Relaxed structures from a DFT study of the aqueous cleavage of the Si-N bond of Si(CH2SiH3)(OH)2-NHSiH3 (a cluster model of SiCN) by OH⁻; 3 further explicit waters

They can include metastable forms and fragments. Learned potentials proposed many of the starting structures.

The reactants' complex (1 C, 18 H, 1 N, 6 O and 3 Si atoms, charge -1, singlet), relaxed in B3LYP-D4 in a continuum of water:
29
pbc="F F F"
O 0.623 -0.561 -0.252
Si -0.447 0.557 -0.687
O -1.173 0.217 -2.151
C 0.299 2.254 -0.934
Si 1.498 2.808 0.386
N -1.678 0.619 0.542
Si -1.781 -0.297 1.994
O -0.123 -3.048 -0.509
O 2.904 -0.555 -1.615
O -2.243 -2.355 -2.075
O 2.119 -0.75 1.927
H 0.185 -2.091 -0.376
H -1.622 -0.661 -2.186
H -0.521 2.992 -0.992
H 0.825 2.285 -1.904
H 2.778 2.057 0.298
H 0.945 2.61 1.752
H 1.827 4.254 0.251
H -2.451 1.265 0.379
H -1.803 -1.766 1.76
H -0.649 -0.04 2.927
H -3.04 0.079 2.69
H -0.418 -3.339 0.367
H 2.038 -0.555 -1.11
H 3.384 0.21 -1.264
H -3.047 -2.371 -1.534
H -1.527 -2.701 -1.481
H 1.568 -0.473 2.673
H 1.527 -0.643 1.125

The products' complex (1 C, 18 H, 1 N, 6 O and 3 Si atoms, charge -1, singlet), relaxed in B3LYP-D4 in a continuum of water:
29
pbc="F F F"
O -1.488 1.556 -0.65
Si 0.104 1.334 -0.235
O 0.864 2.745 -0.716
C 0.298 1.336 1.623
Si 2.041 1.313 2.296
N -2.893 -0.837 -0.948
Si -3.041 -1.644 0.585
O -0.467 -1.498 -2.689
O 1.207 -2.175 0.5
O 0.727 0.024 -0.913
O 3.296 0.078 -1.565
H -2.038 0.729 -0.743
H 0.879 2.924 -1.668
H -0.217 2.218 2.044
H -0.227 0.446 2.014
H 2.776 2.556 1.943
H 2.821 0.163 1.763
H 2.05 1.2 3.781
H -3.767 -0.669 -1.451
H -3.425 -3.08 0.5
H -4.078 -0.933 1.371
H -1.734 -1.558 1.278
H -0.012 -0.877 -2.04
H -0.545 -0.991 -3.51
H 1.961 -1.957 1.067
H 1.02 -1.329 -0.002
H -2.201 -1.218 -1.606
H 2.326 0.071 -1.311
H 3.765 0.075 -0.718

An intermediate (1 C, 18 H, 1 N, 6 O and 3 Si atoms, charge -1, singlet), relaxed in B3LYP-D4 in a continuum of water:
29
pbc="F F F"
O 1.435 0.777 -0.017
Si -0.311 0.563 -0.423
O -0.684 1.857 0.646
C -0.035 1.049 -2.241
Si 0.643 -0.319 -3.308
N -0.18 -1.098 0.164
Si -1.356 -2.324 -0.159
O -2.074 0.218 -0.636
O 2.585 0.302 2.319
O -0.784 -0.774 3.06
O 0.383 1.834 3.175
H 1.761 1.658 -0.245
H -1.642 1.989 0.696
H -0.962 1.408 -2.72
H 0.694 1.877 -2.291
H 1.89 -0.904 -2.745
H -0.334 -1.428 -3.472
H 0.976 0.163 -4.68
H 0.76 -1.434 0.366
H -0.69 -3.617 0.195
H -2.567 -2.248 0.697
H -1.793 -2.463 -1.57
H -2.45 0.555 -1.459
H 2.375 -0.605 2.585
H 2.149 0.417 1.421
H -0.443 0.124 3.26
H -0.593 -0.875 2.101
H 0.007 1.92 2.263
H 1.24 1.38 3.019

An intermediate (1 C, 18 H, 1 N, 6 O and 3 Si atoms, charge -1, singlet), relaxed in B3LYP-D4 in a continuum of water:
29
pbc="F F F"
O -1.99 -0.57 0.069
Si -0.608 -0.463 -0.904
O -1.178 -1.586 -2.115
C -0.38 1.019 -2.042
Si 1.317 1.086 -2.823
N 0.107 0.646 0.686
Si -0.981 1.851 1.423
O 0.89 -0.912 2.929
O -1.491 -1.946 2.554
O 2.873 -1.302 1.256
O 0.735 -1.437 -0.594
H -2.695 -1.095 -0.337
H -1.87 -1.243 -2.697
H -1.112 0.965 -2.865
H -0.543 1.981 -1.533
H 1.617 -0.153 -3.587
H 2.372 1.25 -1.786
H 1.436 2.234 -3.763
H 0.407 0.001 1.469
H -1.846 2.463 0.394
H -0.149 2.914 2.04
H -1.785 1.19 2.468
H 0.98 1.089 0.38
H -1.755 -1.499 1.726
H -0.58 -1.548 2.751
H 0.961 -0.256 3.637
H 2.196 -1.135 1.987
H 0.782 -2.195 -1.196
H 2.29 -1.353 0.473
